Relaxed structures from a DFT study of AlMe2Cl adsorbed on GaN(0001), with OH on three in four of the top Ga atoms and H2O on the rest

They can include metastable forms and reference structures, such as a clean host or a free molecule. Learned potentials proposed many of the starting structures, and made any amorphous part.

A slab (AlC2ClGa48H30N48O12), relaxed in r2SCAN+rVV10 with the first 57 atoms held:
142
Lattice="11.0056 0 0 -5.5028 9.5311 0 0 0 33" pbc="T T F"
H 1.828 0.011 5
H -0.904 1.588 5.001
H 1.827 3.166 5.001
H 7.331 3.188 5
H 4.599 4.765 5.001
H 7.33 6.343 5
H 1.828 6.365 5.001
H -0.904 7.942 5.001
H 1.827 9.52 5.001
N 7.339 0.003 6.021
N 4.586 1.588 5.954
N 10.085 1.588 6.021
N 1.836 3.18 6.021
N 7.339 3.174 6.02
N -0.917 4.766 5.954
N 4.582 4.765 6.021
N -3.667 6.357 6.02
N 1.836 6.351 6.021
N -0.921 7.942 6.021
N 4.586 7.942 5.954
N -3.667 9.528 6.02
Ga 3.708 0.068 6.604
Ga 0.917 1.588 6.64
Ga 6.341 1.589 6.604
Ga 3.708 3.109 6.604
Ga -1.795 3.245 6.604
Ga 0.839 4.766 6.604
Ga 6.42 4.765 6.64
Ga -1.795 6.286 6.604
Ga 3.708 6.422 6.604
Ga 0.917 7.942 6.64
Ga 6.342 7.943 6.604
Ga 3.708 9.463 6.603
N 3.668 0 8.56
N 9.171 0 8.56
N 0.917 1.589 8.56
N 6.42 1.589 8.56
N -1.834 3.177 8.56
N 3.668 3.177 8.56
N 0.917 4.766 8.56
N 6.42 4.766 8.56
N -1.834 6.354 8.56
N 3.668 6.354 8.56
N -4.586 7.943 8.56
N 0.917 7.943 8.56
Ga 1.834 0 9.198
Ga 7.337 0 9.198
Ga -0.917 1.589 9.198
Ga 4.586 1.589 9.198
Ga 1.834 3.177 9.198
Ga 7.337 3.177 9.198
Ga -0.917 4.766 9.198
Ga 4.586 4.766 9.198
Ga -3.668 6.354 9.198
Ga 1.834 6.354 9.198
Ga -0.917 7.943 9.198
Ga 4.586 7.943 9.198
N -0.917 1.608 11.137
N 4.591 1.591 11.149
N 1.837 3.173 11.137
N -0.92 4.762 11.145
N 4.584 4.772 11.139
N 7.341 6.34 11.133
N 1.825 6.358 11.145
N -0.909 7.941 11.142
N 4.585 7.952 11.132
N -3.666 9.527 11.126
N 7.335 3.166 11.155
N 1.827 9.527 11.153
Ga 9.176 0.02 11.77
Ga 0.918 1.578 11.776
Ga 6.416 1.58 11.822
Ga -1.837 3.188 11.822
Ga 3.671 3.178 11.781
Ga 0.912 4.76 11.786
Ga 6.419 4.758 11.783
Ga -1.828 6.353 11.793
Ga 3.663 6.368 11.768
Ga -4.578 7.934 11.758
Ga 0.914 7.942 11.823
Ga -1.835 9.529 11.784
N 9.197 0.032 13.697
N 0.929 1.568 13.699
N 3.673 3.198 13.734
N 0.916 4.749 13.726
N 6.407 4.749 13.723
N -1.831 6.353 13.729
N 3.67 6.389 13.715
N 6.431 7.92 13.687
N -1.841 9.53 13.71
N 6.407 1.564 13.799
N 9.153 3.195 13.79
N 0.916 7.934 13.788
Ga 1.83 3.16 14.303
Ga 4.585 4.792 14.307
Ga -3.662 6.344 14.338
Ga 4.611 7.973 14.27
Ga -0.896 1.608 14.392
Ga 4.55 1.582 14.394
Ga 7.311 3.159 14.395
Ga -0.912 4.783 14.436
Ga 1.837 6.335 14.375
Ga -0.943 7.952 14.396
Ga -3.665 9.514 14.361
Ga 1.876 9.514 14.401
O 7.111 6.03 16.146
O 2.443 9.506 16.142
O 4.187 1.672 16.194
O -0.441 1.774 16.157
O 1.873 2.898 16.208
O 4.308 4.958 16.195
O -0.629 5.176 16.2
O 2.124 6.089 16.19
O -1.167 8.153 16.211
O 4.732 8.211 16.188
O -3.869 9.298 16.179
O 7.139 3.42 16.252
H 7.174 4.427 16.32
H 1.021 2.373 16.406
H 2.703 2.356 16.41
H 3.361 5.457 16.35
H 5.613 8.67 16.395
H 3.941 8.78 16.431
H -3.069 8.872 16.527
H 4.27 0.799 16.603
H 1.348 5.641 16.572
H 5.024 5.375 16.703
H -3.283 6.498 16.724
H -0.87 7.347 16.659
H -1.1 2.048 16.815
H -1.006 4.575 16.865
H 1.794 9.526 16.855
H 5.874 0.538 17.949
Al 7.026 2.935 18.053
C 6.57 1.096 18.584
Cl -1.83 3.274 18.558
H 6.184 5.369 18.576
H 7.446 0.469 18.778
H 4.882 4.182 18.757
C 5.956 4.346 18.896
H 6.053 1.183 19.547
H 6.132 4.329 19.977

A slab (AlC2ClGa48H30N48O12), relaxed in r2SCAN+rVV10 with the first 57 atoms held:
142
Lattice="11.0056 0 0 -5.5028 9.5311 0 0 0 33" pbc="T T F"
H 1.828 0.011 5
H -0.904 1.588 5.001
H 1.827 3.166 5.001
H 7.331 3.188 5
H 4.599 4.765 5.001
H 7.33 6.343 5
H 1.828 6.365 5.001
H -0.904 7.942 5.001
H 1.827 9.52 5.001
N 7.339 0.003 6.021
N 4.586 1.588 5.954
N 10.085 1.588 6.021
N 1.836 3.18 6.021
N 7.339 3.174 6.02
N -0.917 4.766 5.954
N 4.582 4.765 6.021
N -3.667 6.357 6.02
N 1.836 6.351 6.021
N -0.921 7.942 6.021
N 4.586 7.942 5.954
N -3.667 9.528 6.02
Ga 3.708 0.068 6.604
Ga 0.917 1.588 6.64
Ga 6.341 1.589 6.604
Ga 3.708 3.109 6.604
Ga -1.795 3.245 6.604
Ga 0.839 4.766 6.604
Ga 6.42 4.765 6.64
Ga -1.795 6.286 6.604
Ga 3.708 6.422 6.604
Ga 0.917 7.942 6.64
Ga 6.342 7.943 6.604
Ga 3.708 9.463 6.603
N 3.668 0 8.56
N 9.171 0 8.56
N 0.917 1.589 8.56
N 6.42 1.589 8.56
N -1.834 3.177 8.56
N 3.668 3.177 8.56
N 0.917 4.766 8.56
N 6.42 4.766 8.56
N -1.834 6.354 8.56
N 3.668 6.354 8.56
N -4.586 7.943 8.56
N 0.917 7.943 8.56
Ga 1.834 0 9.198
Ga 7.337 0 9.198
Ga -0.917 1.589 9.198
Ga 4.586 1.589 9.198
Ga 1.834 3.177 9.198
Ga 7.337 3.177 9.198
Ga -0.917 4.766 9.198
Ga 4.586 4.766 9.198
Ga -3.668 6.354 9.198
Ga 1.834 6.354 9.198
Ga -0.917 7.943 9.198
Ga 4.586 7.943 9.198
N -0.909 1.599 11.127
N 1.832 3.176 11.139
N 7.331 3.162 11.14
N -0.919 4.772 11.141
N 4.586 4.77 11.136
N 7.338 6.341 11.131
N 1.827 6.362 11.144
N 4.589 7.951 11.13
N -3.656 9.527 11.139
N 4.585 1.587 11.162
N -0.909 7.946 11.153
N 1.824 9.529 11.152
Ga 9.174 0.017 11.763
Ga 0.921 1.577 11.78
Ga 6.416 1.584 11.829
Ga -1.837 3.181 11.78
Ga 3.666 3.183 11.78
Ga 0.913 4.768 11.784
Ga 6.424 4.753 11.78
Ga -1.839 6.359 11.793
Ga 3.667 6.367 11.765
Ga -4.578 7.934 11.767
Ga 0.918 7.943 11.828
Ga -1.83 9.526 11.818
N 9.192 0.031 13.685
N 0.935 1.569 13.709
N 3.657 3.208 13.731
N 9.164 3.182 13.71
N 6.418 4.735 13.71
N 0.912 4.764 13.732
N -1.85 6.362 13.733
N 3.676 6.385 13.703
N 6.429 7.922 13.696
N 6.409 1.575 13.806
N 0.923 7.935 13.796
N -1.828 9.521 13.788
Ga 1.817 3.171 14.308
Ga -0.932 4.756 14.349
Ga 4.595 4.788 14.294
Ga 4.602 7.973 14.271
Ga -0.902 1.61 14.364
Ga 4.561 1.611 14.407
Ga 7.352 3.171 14.407
Ga 1.855 6.335 14.399
Ga 7.318 6.338 14.37
Ga -0.921 7.928 14.406
Ga -3.678 9.51 14.388
Ga 1.881 9.526 14.406
O -0.608 1.843 16.155
O 4.175 1.915 16.17
O 1.834 2.939 16.221
O 7.619 3.356 16.219
O -0.833 5.038 16.166
O 4.627 5.096 16.196
O 2.262 6.109 16.174
O 6.997 6.251 16.187
O 4.665 8.226 16.178
O -4.004 9.405 16.192
O 2.424 9.492 16.154
H -0.972 6.615 16.326
O -0.936 7.63 16.283
H 2.696 2.433 16.425
H 3.748 5.557 16.416
H 5.433 5.674 16.385
H 3.829 8.763 16.395
H 5.514 8.753 16.372
H 1.018 2.423 16.471
H 7.406 5.432 16.515
H 9.568 1.99 16.627
H -1.388 4.426 16.664
H 1.542 5.787 16.731
H -3.425 8.797 16.672
H 6.93 2.96 16.765
H 4.615 1.399 16.868
H 1.76 9.503 16.863
Al -0.855 8.014 18.117
Cl 5.77 0.411 18.308
H -3.399 7.607 18.494
H 0.013 5.609 18.642
H 1.34 6.777 18.649
H -3.046 9.331 18.679
C -2.648 8.325 18.84
C 0.286 6.634 18.91
H -2.583 8.2 19.926
H 0.234 6.695 20.001

A slab (AlC2ClGa48H30N48O12), relaxed in r2SCAN+rVV10 with the first 57 atoms held:
142
Lattice="11.0056 0 0 -5.5028 9.5311 0 0 0 33" pbc="T T F"
H 1.828 0.011 5
H -0.904 1.588 5.001
H 1.827 3.166 5.001
H 7.331 3.188 5
H 4.599 4.765 5.001
H 7.33 6.343 5
H 1.828 6.365 5.001
H -0.904 7.942 5.001
H 1.827 9.52 5.001
N 7.339 0.003 6.021
N 4.586 1.588 5.954
N 10.085 1.588 6.021
N 1.836 3.18 6.021
N 7.339 3.174 6.02
N -0.917 4.766 5.954
N 4.582 4.765 6.021
N -3.667 6.357 6.02
N 1.836 6.351 6.021
N -0.921 7.942 6.021
N 4.586 7.942 5.954
N -3.667 9.528 6.02
Ga 3.708 0.068 6.604
Ga 0.917 1.588 6.64
Ga 6.341 1.589 6.604
Ga 3.708 3.109 6.604
Ga -1.795 3.245 6.604
Ga 0.839 4.766 6.604
Ga 6.42 4.765 6.64
Ga -1.795 6.286 6.604
Ga 3.708 6.422 6.604
Ga 0.917 7.942 6.64
Ga 6.342 7.943 6.604
Ga 3.708 9.463 6.603
N 3.668 0 8.56
N 9.171 0 8.56
N 0.917 1.589 8.56
N 6.42 1.589 8.56
N -1.834 3.177 8.56
N 3.668 3.177 8.56
N 0.917 4.766 8.56
N 6.42 4.766 8.56
N -1.834 6.354 8.56
N 3.668 6.354 8.56
N -4.586 7.943 8.56
N 0.917 7.943 8.56
Ga 1.834 0 9.198
Ga 7.337 0 9.198
Ga -0.917 1.589 9.198
Ga 4.586 1.589 9.198
Ga 1.834 3.177 9.198
Ga 7.337 3.177 9.198
Ga -0.917 4.766 9.198
Ga 4.586 4.766 9.198
Ga -3.668 6.354 9.198
Ga 1.834 6.354 9.198
Ga -0.917 7.943 9.198
Ga 4.586 7.943 9.198
N -0.915 1.604 11.133
N 1.834 3.175 11.135
N -0.919 4.764 11.14
N 4.587 4.773 11.139
N 7.339 6.338 11.134
N 1.825 6.363 11.146
N -0.91 7.942 11.146
N 4.588 7.952 11.132
N -3.662 9.528 11.128
N 4.592 1.59 11.154
N 7.332 3.164 11.151
N 1.824 9.529 11.156
Ga 9.173 0.017 11.766
Ga 0.92 1.578 11.774
Ga 6.417 1.582 11.832
Ga -1.838 3.186 11.803
Ga 3.668 3.18 11.775
Ga 0.912 4.764 11.782
Ga 6.422 4.754 11.788
Ga -1.831 6.352 11.791
Ga 3.663 6.368 11.765
Ga -4.575 7.935 11.76
Ga 0.912 7.944 11.832
Ga -1.832 9.529 11.796
N 3.668 0.003 13.73
N 9.195 0.026 13.694
N 0.931 1.571 13.7
N 3.664 3.203 13.721
N 6.412 4.739 13.733
N 0.915 4.757 13.722
N -1.839 6.346 13.723
N 3.672 6.388 13.709
N -4.569 7.925 13.69
N 6.414 1.569 13.82
N 9.155 3.189 13.753
N 0.913 7.937 13.802
Ga 1.824 3.169 14.297
Ga 4.583 4.786 14.295
Ga 7.341 6.343 14.345
Ga 4.614 7.971 14.263
Ga -0.898 1.606 14.363
Ga 4.554 1.592 14.398
Ga 7.335 3.161 14.409
Ga -0.92 4.776 14.406
Ga 1.84 6.336 14.382
Ga -0.951 7.943 14.416
Ga -3.662 9.519 14.374
Ga 1.881 9.512 14.418
O -0.528 1.888 16.133
O 4.104 1.831 16.151
O 1.877 2.946 16.207
O 4.445 5.042 16.203
O -0.75 5.068 16.207
O 7.039 6.048 16.153
O 2.177 6.117 16.186
O -1.261 7.999 16.214
O 4.723 8.211 16.183
O -3.904 9.33 16.189
O 2.47 9.527 16.159
O 7.309 3.409 16.292
H 1.072 2.403 16.445
H 2.76 2.426 16.387
H 7.254 4.408 16.367
H 3.529 5.514 16.375
H 5.6 8.677 16.394
H 3.912 8.766 16.419
H 5.201 5.566 16.544
H 1.429 5.688 16.626
H -0.998 7.159 16.619
H -3.081 8.989 16.576
H -0.793 4.239 16.699
H -3.409 6.585 16.727
H 9.752 1.798 16.762
H 7.313 0.029 16.873
H 4.623 1.415 16.863
Al 7.293 2.887 18.097
Cl 6.077 1.041 18.349
H 9.443 1.404 18.596
H -1.12 3.117 18.615
H 5.34 4.479 18.679
C 9.069 2.412 18.802
H 6.871 5.34 18.858
C 6.382 4.37 18.994
H 8.916 2.431 19.889
H 6.361 4.187 20.073

A slab (AlC2ClGa48H30N48O12), relaxed in r2SCAN+rVV10 with the first 57 atoms held:
142
Lattice="11.0056 0 0 -5.5028 9.5311 0 0 0 33" pbc="T T F"
H 1.828 0.011 5
H -0.904 1.588 5.001
H 1.827 3.166 5.001
H 7.331 3.188 5
H 4.599 4.765 5.001
H 7.33 6.343 5
H 1.828 6.365 5.001
H -0.904 7.942 5.001
H 1.827 9.52 5.001
N 7.339 0.003 6.021
N 4.586 1.588 5.954
N 10.085 1.588 6.021
N 1.836 3.18 6.021
N 7.339 3.174 6.02
N -0.917 4.766 5.954
N 4.582 4.765 6.021
N -3.667 6.357 6.02
N 1.836 6.351 6.021
N -0.921 7.942 6.021
N 4.586 7.942 5.954
N -3.667 9.528 6.02
Ga 3.708 0.068 6.604
Ga 0.917 1.588 6.64
Ga 6.341 1.589 6.604
Ga 3.708 3.109 6.604
Ga -1.795 3.245 6.604
Ga 0.839 4.766 6.604
Ga 6.42 4.765 6.64
Ga -1.795 6.286 6.604
Ga 3.708 6.422 6.604
Ga 0.917 7.942 6.64
Ga 6.342 7.943 6.604
Ga 3.708 9.463 6.603
N 3.668 0 8.56
N 9.171 0 8.56
N 0.917 1.589 8.56
N 6.42 1.589 8.56
N -1.834 3.177 8.56
N 3.668 3.177 8.56
N 0.917 4.766 8.56
N 6.42 4.766 8.56
N -1.834 6.354 8.56
N 3.668 6.354 8.56
N -4.586 7.943 8.56
N 0.917 7.943 8.56
Ga 1.834 0 9.198
Ga 7.337 0 9.198
Ga -0.917 1.589 9.198
Ga 4.586 1.589 9.198
Ga 1.834 3.177 9.198
Ga 7.337 3.177 9.198
Ga -0.917 4.766 9.198
Ga 4.586 4.766 9.198
Ga -3.668 6.354 9.198
Ga 1.834 6.354 9.198
Ga -0.917 7.943 9.198
Ga 4.586 7.943 9.198
N 1.829 0.001 11.13
N -0.917 1.599 11.133
N 4.586 1.591 11.145
N 1.832 3.177 11.147
N 7.332 3.162 11.134
N 4.59 4.768 11.133
N -3.655 6.344 11.14
N 1.826 6.353 11.149
N 4.589 7.951 11.13
N 1.824 9.518 11.145
N -0.914 4.775 11.152
N -0.914 7.939 11.155
Ga 3.661 0.001 11.782
Ga 9.166 0.012 11.765
Ga 0.913 1.583 11.785
Ga 6.418 1.575 11.806
Ga -1.841 3.188 11.785
Ga 3.671 3.18 11.778
Ga 0.915 4.763 11.807
Ga 6.43 4.754 11.776
Ga -1.829 6.356 11.824
Ga 3.67 6.364 11.757
Ga -4.578 7.934 11.768
Ga 0.913 7.935 11.828
N 3.642 0.011 13.709
N 9.173 0.019 13.697
N 0.911 1.582 13.723
N 3.674 3.201 13.735
N 9.157 3.199 13.713
N 6.431 4.739 13.7
N 3.688 6.376 13.689
N 6.429 7.923 13.698
N 6.412 1.553 13.759
N 0.92 4.753 13.776
N -1.829 6.359 13.805
N 0.915 7.918 13.791
Ga 10.075 1.608 14.338
Ga 1.839 3.155 14.335
Ga 4.612 4.787 14.282
Ga 4.6 7.965 14.269
Ga 4.573 1.583 14.357
Ga 7.334 3.155 14.4
Ga -0.926 4.759 14.398
Ga 1.873 6.341 14.401
Ga 7.32 6.335 14.382
Ga -0.935 7.983 14.417
Ga -3.682 9.517 14.37
Ga 1.855 9.512 14.409
O 2.397 6.129 16.138
O 4.331 1.702 16.193
O -0.824 1.859 16.162
O 2.078 2.808 16.221
O 7.422 3.15 16.213
O 4.679 5.029 16.184
O 6.946 6.317 16.18
O 4.689 8.231 16.181
O -1.12 8.423 16.182
O 2.308 9.412 16.195
O -3.986 9.46 16.193
H 3.018 2.326 16.341
H -0.842 3.486 16.313
O -0.85 4.498 16.273
H 3.815 5.528 16.402
H 5.509 5.588 16.369
H 3.853 8.72 16.435
H 5.534 8.759 16.382
H 4.333 0.784 16.528
H 9.309 1.722 16.565
H 1.401 2.2 16.576
H 6.608 2.821 16.614
H -3.329 8.876 16.602
H 7.514 5.729 16.699
H 1.608 9.123 16.791
H 1.753 6.221 16.861
H -0.726 7.842 16.855
Al -0.914 4.902 18.103
Cl 0.349 6.746 18.327
H 7.521 4.726 18.519
H -3.005 6.434 18.574
H 1.089 3.381 18.666
H -0.402 2.447 18.791
C -2.677 5.414 18.788
C 0.039 3.432 18.97
H -2.587 5.354 19.879
H 0.038 3.583 20.055

A slab (AlC2ClGa48H30N48O12), relaxed in r2SCAN+rVV10 with the first 57 atoms held:
142
Lattice="11.0056 0 0 -5.5028 9.5311 0 0 0 33" pbc="T T F"
H 1.828 0.011 5
H -0.904 1.588 5.001
H 1.827 3.166 5.001
H 7.331 3.188 5
H 4.599 4.765 5.001
H 7.33 6.343 5
H 1.828 6.365 5.001
H -0.904 7.942 5.001
H 1.827 9.52 5.001
N 7.339 0.003 6.021
N 4.586 1.588 5.954
N 10.085 1.588 6.021
N 1.836 3.18 6.021
N 7.339 3.174 6.02
N -0.917 4.766 5.954
N 4.582 4.765 6.021
N -3.667 6.357 6.02
N 1.836 6.351 6.021
N -0.921 7.942 6.021
N 4.586 7.942 5.954
N -3.667 9.528 6.02
Ga 3.708 0.068 6.604
Ga 0.917 1.588 6.64
Ga 6.341 1.589 6.604
Ga 3.708 3.109 6.604
Ga -1.795 3.245 6.604
Ga 0.839 4.766 6.604
Ga 6.42 4.765 6.64
Ga -1.795 6.286 6.604
Ga 3.708 6.422 6.604
Ga 0.917 7.942 6.64
Ga 6.342 7.943 6.604
Ga 3.708 9.463 6.603
N 3.668 0 8.56
N 9.171 0 8.56
N 0.917 1.589 8.56
N 6.42 1.589 8.56
N -1.834 3.177 8.56
N 3.668 3.177 8.56
N 0.917 4.766 8.56
N 6.42 4.766 8.56
N -1.834 6.354 8.56
N 3.668 6.354 8.56
N -4.586 7.943 8.56
N 0.917 7.943 8.56
Ga 1.834 0 9.198
Ga 7.337 0 9.198
Ga -0.917 1.589 9.198
Ga 4.586 1.589 9.198
Ga 1.834 3.177 9.198
Ga 7.337 3.177 9.198
Ga -0.917 4.766 9.198
Ga 4.586 4.766 9.198
Ga -3.668 6.354 9.198
Ga 1.834 6.354 9.198
Ga -0.917 7.943 9.198
Ga 4.586 7.943 9.198
N -0.917 1.588 11.14
N 4.585 1.597 11.141
N 1.836 3.174 11.146
N 7.335 3.167 11.134
N -0.916 4.763 11.14
N 4.583 4.777 11.141
N -3.665 6.347 11.131
N -0.906 7.947 11.136
N -3.669 9.529 11.129
N 1.834 9.527 11.149
N 1.831 6.353 11.154
N 4.575 7.95 11.152
Ga 3.67 0.003 11.776
Ga 9.165 0.014 11.814
Ga 0.916 1.579 11.78
Ga 6.416 1.582 11.803
Ga 3.676 3.187 11.788
Ga 9.168 3.177 11.79
Ga 0.911 4.76 11.793
Ga 6.422 4.753 11.771
Ga -1.824 6.359 11.769
Ga 3.664 6.361 11.805
Ga 0.92 7.945 11.816
Ga 6.42 7.939 11.758
N 3.666 0.006 13.704
N 0.928 1.568 13.713
N 6.402 1.581 13.744
N 3.681 3.21 13.744
N 9.166 3.176 13.723
N 6.427 4.754 13.695
N -1.826 6.362 13.709
N -4.578 7.927 13.694
N 9.169 0.025 13.778
N 0.903 4.741 13.754
N 3.663 6.374 13.774
N 0.917 7.936 13.761
Ga 1.844 3.158 14.301
Ga -3.659 6.341 14.258
Ga 4.606 7.961 14.33
Ga -0.899 1.618 14.397
Ga 4.57 1.592 14.371
Ga 7.339 3.165 14.387
Ga -0.947 4.762 14.374
Ga 4.617 4.788 14.382
Ga 1.819 6.336 14.392
Ga -0.931 7.958 14.37
Ga -3.655 9.518 14.357
Ga 7.314 0.01 14.457
O 4.258 1.649 16.196
O -0.492 2 16.157
O 1.964 2.877 16.214
O 7.476 3.164 16.202
O 5.028 4.887 16.181
O -1.091 5.035 16.204
O 7.36 6.124 16.198
O 1.852 6.161 16.23
O 4.958 8.119 16.18
O -1.162 8.152 16.188
O -3.806 9.335 16.191
H 2.802 2.318 16.382
H 1.131 2.37 16.45
H -2.85 5.568 16.416
H 6.517 5.616 16.414
H 5.857 8.572 16.378
H 1.075 5.664 16.528
H -3.035 8.822 16.493
C 1.828 9.506 16.459
H 8.404 0.097 16.634
H 4.285 0.752 16.562
H 6.601 3.249 16.602
H -1.116 4.165 16.631
H -1.007 7.326 16.663
H 1.408 8.52 16.672
H 6.75 0.808 16.845
H 4.287 5.06 16.772
H 9.96 1.695 16.888
H 4.368 7.805 17.005
H 2.836 6.824 17.454
O 3.417 7.428 17.977
Al 2.521 8.82 18.557
Cl 9.418 0.825 19.083
H 0.263 7.81 19.153
C 0.892 8.601 19.572
H 0.297 9.518 19.585
H 1.097 8.335 20.612
